Relaxed structures from a DFT study of gaseous NO2; name: nitrogen dioxide

They can include metastable forms and fragments. An ion may have rearranged or come apart. Learned potentials proposed many of the starting structures.

The neutral form of NO2 (1 N and 2 O atoms, doublet), relaxed in ωB97X-D3(BJ):
3
pbc="F F F"
N -0.221 -0.138 -0.161
O -0.646 0.556 0.701
O 0.867 -0.418 -0.54

The cation of NO2 (1 N and 2 O atoms, charge +1, singlet), relaxed in ωB97X-D3(BJ):
3
pbc="F F F"
N 0 0 0
O -0.769 0.499 0.629
O 0.769 -0.499 -0.629

The anion of NO2 (1 N and 2 O atoms, charge -1, singlet), relaxed in ωB97X-D3(BJ):
3
pbc="F F F"
N -0.315 -0.182 -0.242
O -0.579 0.567 0.721
O 0.894 -0.385 -0.479
